Relaxed surfaces of BaPbTe2 (R-3m)

Miller indices refer to the conventional cell with roughly a = 4.8 Å, c = 23.4 Å. A slab's termination, or an adsorbate's site, needn't be the most stable one. Unless it was free, the lattice is the bulk crystal's, which may come from another functional.

A (10-14) slab (5 Ba, 5 Pb and 10 Te atoms), relaxed in r2SCAN:
20
Lattice="4.8136 0 0 0 9.629 0 0 0 29.5771" pbc="T T F"
Te 0 4.95 7.921
Ba 2.407 2.421 7.988
Te 0 9.569 8.085
Pb 2.407 7.206 8.227
Pb 0 0.063 11.245
Te 2.407 7.319 11.288
Te 2.407 2.269 11.431
Ba 0 4.79 11.365
Te 0 0.112 14.736
Pb 2.407 2.408 14.789
Te 0 4.705 14.841
Ba 2.407 7.223 14.789
Te 2.407 2.547 18.147
Ba 0 0.026 18.212
Pb 0 4.754 18.332
Te 2.407 7.127 18.289
Pb 2.407 7.239 21.351
Te 0 4.877 21.492
Ba 2.407 2.395 21.589
Te 0 9.495 21.656

A (10-17) slab (12 Ba, 12 Pb and 24 Te atoms), relaxed in r2SCAN:
48
Lattice="9.6272 0 0 -2.4068 12.5075 0 0 0 31.5239" pbc="T T F"
Pb -0.012 6.924 8.175
Te 7.331 5.04 8.467
Te 2.298 5.065 8.457
Ba 4.8 2.817 9.199
Ba 0.02 2.685 9.26
Te 2.478 0.408 10.013
Te 7.166 0.416 10.033
Pb 7.066 10.753 10.749
Pb 2.498 10.837 10.797
Te -0.018 8.396 10.959
Te 4.819 8.544 11.158
Ba 2.442 6.071 11.742
Ba 7.183 6.058 11.75
Te 4.813 3.609 12.546
Te 0 3.63 12.587
Pb 2.416 1.435 12.994
Pb 7.214 1.499 13.099
Te 7.226 11.636 13.66
Te 2.401 11.666 13.753
Ba 0.003 9.191 14.39
Ba 4.811 9.222 14.49
Te 2.395 6.827 15.161
Te 7.233 6.835 15.183
Pb 0.029 4.631 15.739
Pb 4.785 4.635 15.785
Te 7.208 2.431 16.341
Te 2.419 2.438 16.362
Ba 0.002 0.044 17.034
Ba 4.81 0.075 17.134
Te 0.006 10.107 17.77
Te 4.808 10.138 17.864
Pb 7.227 7.766 18.425
Pb 2.398 7.83 18.529
Te 4.813 5.636 18.937
Te 0 5.657 18.978
Ba 2.372 3.194 19.782
Ba 7.258 3.208 19.774
Te -0.006 0.722 20.366
Te 4.832 0.87 20.565
Pb -0.091 10.936 20.727
Pb 4.968 11.02 20.775
Te 7.274 8.849 21.491
Te 2.335 8.858 21.511
Ba 0.014 6.449 22.325
Ba 4.793 6.581 22.264
Te 2.516 4.201 23.067
Te 7.11 4.225 23.057
Pb 4.825 2.341 23.349

A (0001) slab (4 Ba, 4 Pb and 8 Te atoms), relaxed in r2SCAN:
16
Lattice="4.8136 0 0 0 8.3374 0 0 0 31.5257" pbc="T T F"
Pb 0 0.219 8.36
Te 2.407 7.069 9.659
Te 0 2.726 9.81
Ba 0 5.544 11.774
Ba 2.407 1.411 11.882
Te 2.407 4.244 13.904
Te 0 8.267 13.958
Pb 2.407 6.926 15.717
Pb 0 2.801 15.808
Te 2.407 1.46 17.568
Te 0 5.483 17.621
Ba 0 8.316 19.644
Ba 2.407 4.183 19.751
Te 2.407 7.001 21.715
Te 0 2.658 21.867
Pb 2.407 1.17 23.166

A (10-11) slab (8 Ba, 8 Pb and 16 Te atoms), relaxed in r2SCAN:
32
Lattice="8.3395 0 0 2.7784 9.2176 0 0 0 32.2204" pbc="T T F"
Pb 5.931 5.805 8.324
Te 6.845 3.054 8.981
Te 8.265 7.503 9.025
Ba 8.28 0.084 9.892
Ba 9.702 4.578 10.03
Te 4.294 6.309 10.873
Te 2.859 1.612 10.952
Pb 5.554 3.241 11.944
Pb 6.994 8.068 11.937
Te 6.831 0.463 12.959
Te 8.204 5.063 13.063
Ba 1.411 2.086 14.066
Ba 2.788 6.705 14.058
Te 4.304 3.741 15.056
Te 5.683 8.331 15.094
Pb 6.986 5.433 16.026
Pb 5.522 0.852 16.195
Te 9.603 7.171 17.127
Te 8.203 2.545 17.164
Ba 2.756 4.199 18.155
Ba 4.158 8.798 18.163
Te 4.303 1.222 19.158
Te 5.676 5.822 19.261
Pb 6.953 3.044 20.277
Pb 8.291 7.434 20.283
Te 9.648 4.673 21.269
Te 10.992 9.194 21.347
Ba 2.805 1.707 22.19
Ba 4.228 6.201 22.328
Te 5.662 3.232 23.24
Te 7.021 7.999 23.195
Pb 6.576 0.481 23.896
